Relaxed surfaces of SbAsTe3 (C2/m)

Miller indices refer to the conventional cell with roughly a = 14.9 Å, b = 4.1 Å, c = 10.1 Å, beta = 93.8°. A slab's termination, or an adsorbate's site, needn't be the most stable one. Unless it was free, the lattice is the bulk crystal's, which may come from another functional.

A (100) slab (4 As, 4 Sb and 12 Te atoms), relaxed in r2SCAN+rVV10:
20
Lattice="4.1348 0 0 0 10.0949 0 0 0 28.226" pbc="T T F"
Te 0 6.797 7.13
Sb 2.067 5.176 8.325
Te 2.067 9.981 8.646
As 0 8.374 9.698
Te 0 2.973 9.963
Te 2.067 6.518 10.808
As 2.067 1.16 11.092
Te 0 9.634 12.149
Sb 0 4.382 12.415
Te 2.067 2.75 13.638
Te 2.067 7.345 14.588
Sb 0 5.712 15.811
Te 0 0.461 16.077
As 2.067 8.935 17.134
Te 2.067 3.577 17.418
Te 0 7.122 18.263
As 0 1.721 18.528
Te 2.067 0.114 19.58
Sb 2.067 4.919 19.901
Te 0 3.298 21.096

A (401) slab (6 As, 6 Sb and 18 Te atoms), relaxed in r2SCAN+rVV10:
30
Lattice="4.1348 0 0 -2.0674 22.0863 0 0 0 25.1655" pbc="T T F"
Te 0 4.048 7.067
Te 2.067 7.572 7.427
Te 0 10.986 7.671
Sb 2.067 2.939 8.738
As 0 6.422 8.984
As 2.067 9.601 9.219
Sb 0 12.942 9.654
Te 2.067 5.032 10.628
Te 2.067 16.555 10.593
Te 0 8.447 10.83
Te 0 20.1 10.886
Te 0 1.391 11.045
Te 2.067 11.842 11.301
Sb 0 15.467 12.301
As 2.067 18.952 12.442
As 2.067 0.056 12.724
Sb 0 3.541 12.864
Te 2.067 7.167 13.865
Te 0 17.618 14.121
Te 0 10.561 14.335
Te 2.067 20.995 14.279
Te 2.067 13.977 14.537
Te 2.067 2.453 14.573
Sb 0 6.066 15.511
As 2.067 9.407 15.947
As 0 12.586 16.181
Sb 2.067 16.069 16.427
Te 0 8.022 17.495
Te 2.067 11.436 17.738
Te 0 14.961 18.098

A (40-1) slab (6 As, 6 Sb and 18 Te atoms), relaxed in r2SCAN+rVV10:
30
Lattice="4.1348 0 0 2.0674 20.9521 0 0 0 29.6823" pbc="T T F"
Te 4.135 9.097 7.115
Sb 2.067 7.191 7.597
Te 2.067 11.294 9.721
As 4.135 9.374 10.158
Te 2.067 7.262 10.356
Te 4.135 18.235 10.723
Sb 2.067 16.306 11.296
Te 4.135 13.669 12.076
As 2.067 11.582 12.443
Te 4.135 9.681 12.848
Te 2.067 20.706 13.269
As 4.135 18.822 13.681
Te 2.067 16.725 14.077
Te 2.067 6.728 14.249
Sb 4.135 4.792 14.816
Sb 4.135 14.081 14.866
Te 2.067 12.145 15.433
Te 2.067 2.148 15.605
As 4.135 0.051 16.001
Te 4.135 19.118 16.414
Te 4.135 9.192 16.834
As 2.067 7.29 17.239
Te 4.135 5.204 17.606
Sb 2.067 2.567 18.386
Te 4.135 0.637 18.959
Te 2.067 11.611 19.327
As 4.135 9.498 19.525
Te 2.067 7.579 19.961
Sb 2.067 11.681 22.085
Te 4.135 9.776 22.567

A (201) slab (6 As, 6 Sb and 18 Te atoms), relaxed in r2SCAN+rVV10:
30
Lattice="4.1348 0 0 -2.0674 13.034 0 0 0 30.2863" pbc="T T F"
Te -0.002 0.097 7.142
Te -0.001 9.775 7.843
Te 2.067 6.276 8.43
Sb -0.003 2.523 8.5
As -0.001 12.221 9.017
As 2.066 9.101 9.649
Te 2.064 1.906 10.385
Sb -0.001 5.667 10.352
Te 2.066 11.543 10.879
Te -0.001 8.197 11.621
Te 2.067 4.836 12.918
Te 0 1.507 13.618
Sb 2.068 7.384 14.166
Te 0.001 11.067 14.193
As 0 3.97 14.873
As 2.067 0.777 15.413
Te -0.001 6.714 16.094
Sb 2.067 10.397 16.121
Te 2.067 3.24 16.668
Te 2.067 12.945 17.368
Te 0.001 9.584 18.665
Te 2.069 6.238 19.407
Te 0.004 2.841 19.902
Sb 0.001 12.114 19.934
As 2.069 8.68 20.638
As 0.001 5.561 21.27
Sb 2.07 2.224 21.786
Te 2.068 11.505 21.856
Te 0.001 8.007 22.444
Te 2.069 4.651 23.145
